Relaxed surfaces of Bi3S4Se3SbTe (Cm)

Miller indices refer to the conventional cell with roughly a = 16.6 Å, b = 4.0 Å, c = 9.4 Å, beta = 90.2°. A slab's termination, or an adsorbate's site, needn't be the most stable one. Unless it was free, the lattice is the bulk crystal's, which may come from another functional.

A (001) slab (6 Bi, 8 S, 2 Sb, 6 Se and 2 Te atoms), relaxed in r2SCAN+rVV10 with the first 12 atoms held:
24
Lattice="4.1004 0 0 -2.0502 8.3242 0 0 0 31.7835" pbc="T T F"
S 2.05 1.964 12.068
Bi 0 3.857 12.624
Se 2.05 7.569 12.932
Se 2.05 5.462 14.015
Bi 2.05 0.856 14.386
S 0 2.719 14.947
S 0 6.346 16.837
Sb 2.05 4.578 17.337
Se 0 0.664 17.67
Te 0 2.928 18.834
Bi 0 7.456 19.143
S 2.05 5.569 19.641
S 0.021 6.552 7.136
Sb 2.062 4.83 7.767
Se 0.033 0.997 7.891
Te 0.009 3.16 9.241
Bi 0.025 7.81 9.35
S 2.072 5.897 9.983
S 2.029 1.889 21.634
Bi -0.021 3.769 22.343
Se 2.022 7.38 22.441
Se 2.034 5.391 23.744
Bi 2.029 0.71 23.863
S -0.02 2.491 24.586

A (010) slab (18 Bi, 24 S, 6 Sb, 18 Se and 6 Te atoms), relaxed in r2SCAN+rVV10 with the first 24 atoms held:
72
Lattice="9.6088 0 0 0.3539 16.6447 0 0 0 24.7111" pbc="T T F"
Se 6.669 0.818 11.33
S 3.81 2.675 11.33
Se 7.796 2.901 11.33
Sb 1.528 3.715 11.33
S 5.924 6.44 11.33
Bi 8.265 7.499 11.33
Bi 3.449 9.121 11.33
S 1.167 10.28 11.33
Bi 6.617 12.858 11.33
Te 3.237 13.655 11.33
S 8.963 13.946 11.33
Se 2.12 15.943 11.33
Bi 3.272 0.799 13.381
S 0.99 1.957 13.381
Bi 6.44 4.536 13.381
Te 3.06 5.333 13.381
S 8.786 5.624 13.381
Se 1.943 7.621 13.381
Se 6.846 9.14 13.381
S 3.987 10.997 13.381
Se 7.973 11.224 13.381
Sb 1.705 12.037 13.381
S 6.101 14.762 13.381
Bi 8.442 15.821 13.381
Te 3.076 13.82 6.761
S 1.143 10.467 6.973
Se 7.476 2.766 7.082
S 5.871 6.356 7.213
S 8.883 13.958 7.207
S 3.648 2.781 7.357
Sb 1.254 3.356 7.433
Se 2.029 16.043 7.358
Se 6.393 0.716 7.456
Bi 8.102 7.356 7.453
Bi 3.137 9.093 7.451
Bi 6.616 12.935 7.48
Te 2.919 5.258 8.742
Sb 1.756 12.273 8.779
S 3.958 10.982 9.049
Bi 3.385 0.739 9.115
Bi 6.366 4.334 9.085
Bi 8.501 15.871 9.055
S 8.722 5.537 9.181
Se 6.813 9.128 9.182
Se 7.98 11.191 9.213
S 0.908 1.846 9.325
S 6.071 14.723 9.252
Se 1.828 7.603 9.37
Se 2.005 15.925 15.341
S 1.085 10.168 15.386
Se 6.637 0.805 15.529
Se 7.803 2.869 15.498
S 5.894 6.4 15.459
S 8.899 13.859 15.53
Bi 3.562 9.061 15.596
Bi 6.543 12.656 15.626
S 3.781 2.659 15.662
Bi 8.324 7.549 15.656
Sb 1.579 3.951 15.932
Te 3.095 13.58 15.97
Bi 6.439 4.613 17.231
Bi 2.96 0.771 17.26
Se 6.57 9.038 17.255
Sb 1.431 11.679 17.278
Bi 8.279 15.679 17.259
Se 1.852 7.721 17.353
S 3.825 11.104 17.354
S 8.707 5.636 17.504
S 6.048 14.678 17.498
Se 7.653 11.089 17.629
S 0.966 2.144 17.738
Te 2.899 5.498 17.95

A (001) slab (6 Bi, 8 S, 2 Sb, 6 Se and 2 Te atoms), relaxed in r2SCAN+rVV10 with the first 12 atoms held:
24
Lattice="4.1004 0 0 -2.0502 8.3242 0 0 0 31.6398" pbc="T T F"
S 0 6.346 11.998
Sb 2.05 4.578 12.499
Se 0 0.664 12.831
Te 0 2.928 13.996
Bi 0 7.456 14.305
S 2.05 5.569 14.803
S 2.05 1.76 16.837
Bi 0 3.653 17.393
Se 2.05 7.365 17.7
Se 2.05 5.258 18.783
Bi 2.05 0.652 19.155
S 0 2.515 19.715
S 2.039 1.984 7.159
Bi -0.009 3.8 7.855
Se 2.032 7.454 7.964
Se 2.045 5.439 9.225
Bi 2.034 0.723 9.385
S -0.014 2.613 10.09
S -0.001 5.817 21.586
Se 0.005 0.346 22.317
Sb 2.044 4.075 22.317
Bi 0.002 7.076 23.749
Te -0.007 2.408 23.846
S 2.05 5.28 24.489

A (10-1) slab (9 Bi, 12 S, 3 Sb, 9 Se and 3 Te atoms), relaxed in r2SCAN+rVV10 with the first 16 atoms held:
36
Lattice="4.1004 0 0 0 19.0447 0 0 0 28.4602" pbc="T T F"
Se 0 2.144 11.872
S 0 17.172 11.885
S 0 13.087 12.083
Se 2.05 10.386 12.696
Te 2.05 7.843 12.832
S 0 5.155 13.468
S 2.05 0.231 13.989
Se 2.05 15.274 14.073
Bi 0 17.361 14.464
Bi 2.05 3.778 14.85
Sb 0 7.174 14.957
Bi 0 11.876 15.628
S 2.05 9.985 16.084
Se 2.05 14.001 16.071
S 2.05 5.899 16.282
Se 0 3.198 16.895
S 2.05 5.397 7.693
Bi 0 7.372 7.835
Se 2.05 9.376 8.458
S 2.05 12.47 9.318
Se 0 2.924 9.627
Bi 2.05 4.988 10.211
S 0 6.887 10.295
Bi 0 10.757 10.333
Sb 2.05 14.197 11.022
Bi 2.05 0.051 11.484
Te 0 0.654 17.04
S 2.05 16.911 17.53
S 0 12.265 18.147
Bi 2.05 10.256 18.723
Bi 0 15.316 18.813
Se 0 8.502 19.188
Sb 2.05 18.741 19.157
S 0 17.444 20.379
Se 2.05 14.549 20.816
Te 2.05 12.118 21.384

A (10-1) slab (9 Bi, 12 S, 3 Sb, 9 Se and 3 Te atoms), relaxed in r2SCAN+rVV10 with the first 16 atoms held:
36
Lattice="4.1004 0 0 0 19.0447 0 0 0 28.4602" pbc="T T F"
Se 0 2.144 11.872
S 0 17.172 11.885
S 0 13.087 12.083
Se 2.05 10.386 12.696
Te 2.05 7.843 12.832
S 0 5.155 13.468
S 2.05 0.231 13.989
Se 2.05 15.274 14.073
Bi 0 17.361 14.464
Bi 2.05 3.778 14.85
Sb 0 7.174 14.957
Bi 0 11.876 15.628
S 2.05 9.985 16.084
Se 2.05 14.001 16.071
S 2.05 5.899 16.282
Se 0 3.198 16.895
S 2.05 5.406 7.682
Bi 0 7.395 7.808
Se 2.05 9.394 8.411
S 2.05 12.465 9.328
Se 0 2.952 9.637
Bi 2.05 5.024 10.199
S 0 6.931 10.275
Bi 0 10.761 10.34
Sb 2.05 14.206 11.024
Bi 2.05 0.052 11.484
Te 0 0.65 17.036
S 2.05 16.901 17.54
S 0 12.25 18.148
Bi 2.05 10.17 18.699
Bi 0 15.309 18.825
Se 0 8.36 19.006
Sb 2.05 18.744 19.158
S 0 17.45 20.377
Se 2.05 14.585 20.861
Te 2.05 12.157 21.399

A (310) slab (12 Bi, 16 S, 4 Sb, 12 Se and 4 Te atoms), relaxed in r2SCAN+rVV10 with the first 20 atoms held:
48
Lattice="9.6088 0 0 0.1769 10.3485 0 0 0 26.7474" pbc="T T F"
Sb 1.528 0.55 11.2
Bi 3.449 7.336 11.285
S 8.786 3.304 11.715
Se 7.973 10.245 11.684
S 3.987 10.062 11.819
Te 3.06 3.07 11.888
Bi 8.265 6.03 12.249
Bi 6.44 2.429 12.361
S 5.924 5.179 12.878
Se 6.846 8.569 12.922
Se 1.943 7.347 13.825
S 0.99 0.356 13.894
Sb 1.528 2.988 14.498
Bi 3.449 9.773 14.582
Se 7.796 2.333 14.982
S 8.786 5.741 15.012
S 3.81 2.151 15.116
Te 3.06 5.507 15.185
Bi 8.265 8.467 15.547
Bi 6.44 4.866 15.659
Se 1.596 2.6 7.439
S 0.935 5.909 7.413
Bi 3.071 4.791 8.12
Sb 1.355 8.289 8.182
S 8.557 0.873 8.381
Se 7.808 7.852 8.358
Te 2.901 0.684 8.491
S 3.756 7.702 8.621
Bi 8.267 3.38 9.076
Bi 6.601 10.191 9.275
S 5.853 2.783 9.707
Se 6.8 6.213 9.729
Se 1.886 4.917 10.611
S 1.044 8.214 10.713
Se 6.611 0.653 16.122
S 5.816 7.666 16.064
S 0.967 2.748 17.097
Se 1.943 9.706 17.075
Sb 1.585 5.534 17.634
Bi 3.333 2.036 17.778
S 8.611 8.162 18.183
Se 7.643 4.75 18.28
S 3.666 4.559 18.483
Bi 7.764 0.704 18.632
Bi 6.137 7.505 18.683
Te 2.853 7.96 18.684
Se 6.367 3.006 19.233
S 5.76 10.045 19.384
